Relaxed crystal structures

CsBa2Al2H11 (I4/mmm), relaxed in r2SCAN:
{"group": "I4/mmm", "cell": {"a": 5.788, "c": 14.441}, "sites": [["Cs", "2a", 0, 0, 0], ["Ba", "4d", 0, 0.5, 0.25], ["Al", "4e", 0, 0, 0.3787], ["H", "2b", 0, 0, 0.5], ["H", "4e", 0, 0, 0.2523], ["H", "16m", 0.2107, 0.2107, 0.3697]]}

KBaAlF6 (F-43m), relaxed in r2SCAN:
{"group": "F-43m", "cell": {"a": 8.041}, "sites": [["Al", "4a", 0, 0, 0], ["Ba", "4c", 0.25, 0.25, 0.25], ["K", "4d", 0.75, 0.75, 0.75], ["F", "24f", 0.224, 0, 0]]}

RbBaAlF6 (F-43m), relaxed in r2SCAN:
{"group": "F-43m", "cell": {"a": 8.161}, "sites": [["Al", "4a", 0, 0, 0], ["Ba", "4c", 0.25, 0.25, 0.25], ["Rb", "4d", 0.75, 0.75, 0.75], ["F", "24f", 0.2211, 0, 0]]}

BaMg2Al2N4 (C2/m), relaxed in r2SCAN:
{"group": "I2/m", "cell": {"a": 8.411, "b": 3.393, "c": 8.192, "beta": 90.42}, "sites": [["Ba", "2a", 0, 0, 0], ["Al", "4i", 0.1922, 0, 0.3656], ["Mg", "4i", 0.635, 0, 0.1748], ["N", "4i", 0.3843, 0, 0.2226], ["N", "4i", 0.2407, 0, 0.5849]]}

LiBaAlF6 (F-43m), relaxed in r2SCAN:
{"group": "F-43m", "cell": {"a": 7.8}, "sites": [["Al", "4a", 0, 0, 0], ["Ba", "4c", 0.25, 0.25, 0.25], ["Li", "4b", 0.5, 0.5, 0.5], ["F", "24f", 0.2331, 0, 0]]}

KBaAlF6 (P63mc), relaxed in r2SCAN:
{"group": "P6_3mc", "cell": {"a": 5.661, "c": 9.145}, "sites": [["Al", "2b", "1/3", "2/3", 0.25], ["Ba", "2b", "1/3", "2/3", 0.8666], ["K", "2a", 0, 0, 0.0988], ["F", "6c", 0.1791, 0.8209, 0.3577], ["F", "6c", 0.4826, 0.5174, 0.1337]]}

KBaAlF6 (P3m1), relaxed in r2SCAN:
{"group": "P3m1", "cell": {"a": 5.563, "c": 4.556}, "sites": [["Al", "1a", 0, 0, 0], ["Ba", "1b", "1/3", "2/3", 0.6983], ["K", "1c", "2/3", "1/3", 0.2676], ["F", "3d", 0.1586, 0.8414, 0.2135], ["F", "3d", 0.8447, 0.1553, 0.7731]]}

RbBaAlF6 (P3m1), relaxed in r2SCAN:
{"group": "P3m1", "cell": {"a": 5.641, "c": 4.611}, "sites": [["Al", "1a", 0, 0, 0], ["Ba", "1b", "1/3", "2/3", 0.7015], ["Rb", "1c", "2/3", "1/3", 0.278], ["F", "3d", 0.1575, 0.8425, 0.2101], ["F", "3d", 0.8474, 0.1526, 0.7742]]}
